Relaxed surfaces of MgIn2Te4 (I-4)

Miller indices refer to the conventional cell with roughly a = 6.3 Å, c = 12.4 Å. A slab's termination, or an adsorbate's site, needn't be the most stable one. Unless it was free, the lattice is the bulk crystal's, which may come from another functional.

A (110) slab with In4Te12 beyond the crystal's formula (In12Mg4Te28), relaxed in r2SCAN+rVV10:
44
Lattice="8.8816 0 0 0 12.4859 0 0 0 28.0683" pbc="T T F"
Te 2.926 8.005 7.228
Te 7.035 1.472 7.357
Te 7.77 6.806 7.673
Te 0.586 0.575 8.146
In 5.08 6.729 8.258
Te 8.862 4.898 9.328
Te 4.535 11.314 9.298
In 2.469 9.518 9.546
Te 8.74 10.736 9.54
In 6.639 3.033 9.624
Te 4.248 4.529 9.712
Te 2.249 1.785 11.629
Te 6.644 8.079 11.579
In 4.527 0.079 11.728
In 0.048 6.434 11.755
Mg 0.068 12.477 11.766
Mg 4.463 6.284 11.935
Te 2.295 8.061 11.987
Te 6.777 1.741 12.089
Te 8.684 4.65 13.896
In 2.22 3.185 14.034
In 6.661 9.513 14.034
Te 4.234 10.89 13.978
Te 0.207 10.89 14.091
Te 4.639 4.65 14.173
Te 6.546 1.741 15.98
Mg 8.859 6.284 16.133
Te 2.146 8.061 16.081
In 8.796 0.079 16.34
In 4.393 6.434 16.313
Mg 4.373 12.477 16.303
Te 2.192 1.785 16.439
Te 6.678 8.079 16.49
In 6.683 3.033 18.444
Te 0.193 4.529 18.357
In 1.972 9.518 18.522
Te 4.583 10.736 18.529
Te 4.46 4.898 18.741
Te 8.788 11.314 18.77
In 8.242 6.729 19.81
Te 3.854 0.575 19.922
Te 5.552 6.806 20.395
Te 6.288 1.472 20.711
Te 1.515 8.005 20.841

A (110) slab with Te4 beyond the crystal's formula (In8Mg4Te20), relaxed in r2SCAN+rVV10:
32
Lattice="8.8816 0 0 0 12.4859 0 0 0 23.6275" pbc="T T F"
Te 6.647 7.732 6.484
Te 6.944 1.42 7.315
Te 2.205 8.076 7.355
Mg 8.7 6.726 7.896
In 4.62 6.765 7.896
Te 0.46 0.444 8.116
Te 4.374 11.153 9.376
In 6.677 3.063 9.546
Te 0.202 4.575 9.547
Te 4.238 4.568 9.518
Te 8.483 10.739 9.649
In 2.196 9.565 9.791
Te 6.67 7.937 11.489
Te 2.236 1.75 11.62
Mg 0 0.057 11.814
In 0 6.206 11.814
Mg 4.441 6.199 11.814
In 4.441 12.457 11.814
Te 6.646 1.75 12.008
Te 2.212 7.937 12.139
In 6.685 9.565 13.837
Te 0.399 10.739 13.979
In 2.204 3.063 14.082
Te 4.644 4.568 14.109
Te 8.68 4.575 14.08
Te 4.507 11.153 14.252
Te 8.421 0.444 15.512
Mg 0.181 6.726 15.731
In 4.262 6.765 15.732
Te 1.938 1.42 16.313
Te 6.677 8.076 16.273
Te 2.235 7.732 17.143

A (110) slab with Te2 beyond the crystal's formula (In12Mg6Te26), relaxed in r2SCAN+rVV10:
44
Lattice="8.8816 0 0 0 12.4859 0 0 0 27.666" pbc="T T F"
Te 8.739 4.616 7.18
Te 4.559 4.454 7.288
In 2.109 3.344 7.846
Te 6.675 10.278 7.973
Te 2.128 0.507 8.169
Te 6.592 1.72 9.079
Te 2.253 8.228 9.09
Mg 0.04 6.449 9.173
In 4.423 6.41 9.231
Mg 4.674 12.145 9.277
In 8.518 12.184 9.366
Te 6.67 8.138 9.772
In 6.589 3.264 11.436
Te 0.111 4.719 11.448
Te 4.201 4.729 11.51
In 2.261 9.414 11.637
Te 4.648 10.884 11.741
Te 8.738 10.855 11.796
Te 2.229 1.957 13.72
Te 6.67 7.915 13.663
In 4.441 0.245 13.833
Mg 0 0.279 13.833
In 0 6.189 13.833
Mg 4.441 6.249 13.833
Te 6.653 1.957 13.946
Te 2.211 7.915 14.003
Te 0.144 10.855 15.87
Te 4.234 10.884 15.925
In 6.621 9.414 16.029
In 2.293 3.264 16.23
Te 4.681 4.729 16.156
Te 8.77 4.719 16.218
Te 2.212 8.138 17.894
In 0.364 12.184 18.3
In 4.459 6.41 18.435
Mg 4.207 12.145 18.389
Mg 8.842 6.449 18.493
Te 2.29 1.72 18.587
Te 6.628 8.228 18.576
Te 6.753 0.507 19.497
Te 2.207 10.278 19.693
In 6.773 3.344 19.82
Te 4.323 4.454 20.378
Te 0.143 4.616 20.486

A (110) slab with Te6 beyond the crystal's formula (In8Mg4Te22), relaxed in r2SCAN+rVV10:
34
Lattice="8.8816 0 0 0 12.4859 0 0 0 28.0683" pbc="T T F"
Te 7.519 1.217 7.8
Te 4.696 4.886 9.333
Te 7.565 11.398 9.25
Te 0.236 4.884 9.519
Te 4.906 10.838 9.662
In 6.848 3.139 9.752
Te 2.169 1.558 11.534
Te 6.774 7.855 11.66
Mg 8.665 0.048 11.76
Mg 4.572 6.055 11.842
In 4.51 0.008 11.86
In 0.087 6.1 11.989
Te 6.612 1.812 12.202
Te 2.314 7.766 12.647
Te 0.153 10.834 13.928
In 2.22 2.887 14.034
Te 4.647 4.308 13.995
In 6.661 9.339 14.034
Te 8.675 4.308 14.073
Te 4.288 10.834 14.141
Te 2.127 7.766 15.421
Te 6.71 1.812 15.867
In 4.354 6.1 16.079
In 8.812 0.008 16.208
Mg 8.75 6.055 16.226
Mg 4.658 0.048 16.308
Te 6.549 7.855 16.408
Te 2.271 1.558 16.534
In 6.475 3.139 18.316
Te 8.416 10.838 18.407
Te 4.205 4.884 18.549
Te 8.626 4.886 18.735
Te 5.757 11.398 18.818
Te 5.804 1.217 20.269

A (110) slab with Te6 beyond the crystal's formula (In8Mg4Te22), relaxed in r2SCAN+rVV10:
34
Lattice="8.8816 0 0 0 12.4859 0 0 0 28.0683" pbc="T T F"
Te 7.479 1.26 7.812
Te 7.577 11.433 9.244
Te 4.54 4.754 9.393
Te 0.337 4.751 9.604
Te 4.925 10.856 9.685
In 6.827 3.211 9.766
Te 2.181 1.57 11.547
Te 6.762 7.853 11.65
Mg 8.676 0.056 11.758
Mg 4.553 6.068 11.818
In 4.522 0.023 11.889
In 0.08 6.106 11.979
Te 6.629 1.821 12.214
Te 2.307 7.77 12.646
Te 0.157 10.826 13.917
In 2.22 2.93 14.034
Te 4.662 4.329 13.981
In 6.661 9.328 14.034
Te 8.661 4.329 14.087
Te 4.284 10.826 14.151
Te 2.134 7.77 15.422
Te 6.693 1.821 15.854
In 4.361 6.106 16.089
In 8.801 0.023 16.18
Mg 4.646 0.056 16.31
Mg 8.77 6.068 16.251
Te 6.56 7.853 16.419
Te 2.26 1.57 16.522
In 6.496 3.211 18.302
Te 8.397 10.856 18.383
Te 4.104 4.751 18.465
Te 8.782 4.754 18.675
Te 5.745 11.433 18.824
Te 5.844 1.26 20.257

A (110) slab with Te6 beyond the crystal's formula (In8Mg4Te22, net moment 1.9 μB), relaxed in r2SCAN+rVV10:
34
Lattice="8.8816 0 0 0 12.4859 0 0 0 28.0683" pbc="T T F"
Te 7.532 1.24 7.803
Te 7.568 11.415 9.244
Te 4.541 4.676 9.442
Te 0.285 4.828 9.556
Te 4.905 10.876 9.656
In 6.897 3.171 9.77
Te 2.193 1.586 11.539
Te 6.754 7.862 11.655
Mg 8.684 0.054 11.75
In 4.529 0.024 11.873
Mg 4.56 6.079 11.855
In 0.068 6.113 11.974
Te 6.639 1.814 12.214
Te 2.302 7.77 12.646
Te 0.162 10.839 13.923
In 2.22 2.936 14.034
Te 4.663 4.326 13.997
In 6.661 9.349 14.034
Te 8.659 4.326 14.071
Te 4.279 10.839 14.145
Te 2.139 7.77 15.422
Te 6.683 1.814 15.854
In 4.372 6.113 16.095
In 8.794 0.024 16.195
Mg 8.762 6.079 16.213
Mg 4.638 0.054 16.318
Te 6.568 7.862 16.413
Te 2.248 1.586 16.53
In 6.425 3.171 18.299
Te 8.417 10.876 18.413
Te 4.156 4.828 18.512
Te 8.782 4.676 18.626
Te 5.755 11.415 18.825
Te 5.79 1.24 20.265

A (110) slab with In6Te10 beyond the crystal's formula (In14Mg4Te26), relaxed in r2SCAN+rVV10:
44
Lattice="8.8816 0 0 0 12.4859 0 0 0 28.0683" pbc="T T F"
Te 3.04 7.84 7.029
Te 6.701 1.966 7.056
Te 7.844 6.802 7.69
In 5.144 6.608 8.179
In 6.844 12.252 8.752
Te 0.461 11.114 9.247
Te 0.013 4.886 9.373
Te 4.36 11.063 9.387
In 6.586 3.142 9.508
In 2.329 9.004 9.476
Te 4.207 4.581 9.791
Te 2.224 1.781 11.613
Te 6.633 8.055 11.592
In 4.433 0.019 11.749
Mg 0.148 12.358 11.692
In 8.853 6.345 11.829
Te 6.778 1.595 11.873
Mg 4.504 6.249 12.02
Te 2.257 7.912 12.098
Te 8.605 4.492 13.907
In 2.22 3.172 14.034
In 6.661 9.476 14.034
Te 4.218 10.847 14.015
Te 0.223 10.847 14.053
Te 4.717 4.492 14.161
Mg 8.819 6.249 16.048
Te 2.184 7.912 15.971
Te 6.545 1.595 16.195
In 4.469 6.345 16.239
In 0.008 0.019 16.319
Mg 4.293 12.358 16.376
Te 2.216 1.781 16.455
Te 6.69 8.055 16.477
Te 0.233 4.581 18.277
In 6.737 3.142 18.561
In 2.112 9.004 18.593
Te 4.428 4.886 18.695
Te 0.081 11.063 18.682
Te 3.98 11.114 18.821
In 6.479 12.252 19.316
In 8.178 6.608 19.889
Te 5.478 6.802 20.378
Te 6.622 1.966 21.013
Te 1.4 7.84 21.04

A (110) slab with In3Te4 beyond the crystal's formula (In7Mg2Te12), relaxed in r2SCAN+rVV10:
21
Lattice="7.6613 0 0 -2.5131 7.2374 0 0 0 28.0683" pbc="T T F"
Te 2.312 6.635 6.784
In 3.31 0.336 8.911
In 3.679 5.655 8.893
Te 4.228 2.887 9.568
Te -1.262 5.864 9.606
Te 2.519 6.368 11.515
Te 0.088 2.619 11.618
Mg -2.401 7.074 11.849
In 2.722 3.541 11.862
Te 4.022 2.36 14.047
In -1.064 3.482 14.034
Te -0.849 6.282 14.021
Mg 2.765 3.567 16.219
In -2.391 7.123 16.206
Te 0.129 2.677 16.45
Te 2.533 6.387 16.553
Te 4.282 2.888 18.462
Te -1.279 5.915 18.501
In 3.343 0.382 19.157
In 3.587 5.526 19.176
Te 2.212 6.495 21.285

A (110) slab with In5Te10 beyond the crystal's formula (In7MgTe14, net moment 0.5 μB), relaxed in r2SCAN+rVV10:
22
Lattice="7.6613 0 0 -2.5131 7.2374 0 0 0 27.666" pbc="T T F"
Te 5.522 5.391 7.277
Te 3.89 0.937 7.815
In 5.407 3.077 8.773
In 5.174 7.076 9.44
Te 0.339 2.555 9.494
Te 2.359 6.271 9.52
Te 3.841 2.96 11.521
Te -1.273 5.998 11.731
In 3.667 0.186 11.814
Te -0.226 2.808 13.492
Mg 7.605 0.04 13.833
In 2.406 3.738 13.833
Te 2.421 6.53 14.174
In 6.176 3.713 15.852
Te -0.936 6.473 15.935
Te 3.612 2.638 16.145
Te -0.001 2.951 18.146
In 0.161 0.029 18.226
Te 2.846 6.079 18.172
In 4.015 1.12 18.893
Te 5.539 3.255 19.851
Te 1.867 0.252 20.389

A (110) slab with InTe2 beyond the crystal's formula (In7Mg3Te14), relaxed in r2SCAN+rVV10:
24
Lattice="7.6613 0 0 -2.5131 7.2374 0 0 0 27.666" pbc="T T F"
Te 3.809 2.545 7.007
Te -1.118 6.398 7.059
In 6.063 3.797 7.785
Te 2.508 6.392 9.103
Mg 2.658 3.573 9.306
In -2.468 7.181 9.362
Te 0.028 2.724 9.743
In 1.36 7.2 11.532
Te 4.085 2.771 11.6
Te -1.214 6.065 11.616
Te -0.074 2.771 13.693
In 2.602 3.599 13.833
Mg -2.481 7.214 13.833
Te 2.506 6.398 13.973
Te 3.871 2.47 16.066
In -1.207 3.591 16.134
Te -0.98 6.394 16.05
Te 2.584 6.317 17.923
In -2.445 7.214 18.304
Mg 2.645 3.555 18.36
Te -0.068 2.771 18.563
In 3.551 0.264 19.881
Te -1.262 6.195 20.607
Te 3.993 2.804 20.659

A (110) slab with InTe2 beyond the crystal's formula (In7Mg3Te14, net moment 0.9 μB), relaxed in r2SCAN+rVV10:
24
Lattice="7.6613 0 0 -2.5131 7.2374 0 0 0 27.666" pbc="T T F"
Te 3.857 2.462 7.072
Te -1.118 6.4 7.061
In 6.067 3.82 7.795
Te 2.505 6.4 9.103
Mg 2.657 3.577 9.31
In -2.468 7.192 9.356
Te 0.033 2.732 9.75
In 1.342 7.21 11.531
Te 4.085 2.779 11.605
Te -1.227 6.069 11.616
Te -0.083 2.778 13.699
In 2.593 3.605 13.833
Mg -2.49 7.221 13.833
Te 2.497 6.405 13.967
Te 3.863 2.467 16.061
In -1.223 3.605 16.135
Te -0.988 6.405 16.05
Te 2.578 6.31 17.916
In -2.456 7.209 18.31
Mg 2.641 3.554 18.356
Te -0.076 2.772 18.563
In 3.53 0.253 19.871
Te 4.088 2.786 20.594
Te -1.264 6.194 20.605
